Zn4CI4 (I4/mmm)

This crystal was derived from Cd4CCl4 (I4/mmm; itself a randomly generated crystal) by replacing Cd by Ca, then replacing Cl by I, then replacing Ca by Zn.

We optimised the atoms and lattice with plane-wave PBEsol in VASP, keeping the symmetry.

Computing times, on virtual CPUs of a shared server
Method | k-points | One run
PBEsol (VASP) | 6×6×6 | 2.7 min on 1 CPU
One run is the wall time to compute the 9-atom cell from scratch, at fixed geometry with those k-points, plus any analysis of its bands, orbitals and charges, which differs between methods.

A machine-learned potential finds that this structure, once disturbed, distorts and gains at least 468 meV per atom. The density of states is a broadened average over interpolated bands, and can be 20% or more from the value at the Fermi level itself. The formation energy's elemental references include diamond-cubic C and the I2 molecule.

The crystal is tetragonal (I4/mmm). Its primitive cell in extended XYZ format, in Å:
9
Lattice="-4.9698 0 0 0 4.9698 0 2.4849 -2.4849 -7.907" pbc="T T T"
C -2.485 2.485 0
I 0 0 -1.649
I -2.485 0 -3.954
I 0 2.485 -3.954
I -2.485 2.485 -6.259
Zn -2.485 0 0
Zn 0 2.485 0
Zn -2.485 2.485 -2.035
Zn 0 0 -5.872

In PBEsol it is unstable against its elements.

Property | PBEsol
Formation energy (eV/atom) | 0.282
Volume per atom (Å³) | 21.70
Density of states at E_F (states/eV per atom) | 0.30

It has no band gap in PBEsol, and the states at the Fermi level are mainly I p. The machine-learned potential SevenNet-l3i5 has no result, as its cell changes shape by over a third as it relaxes.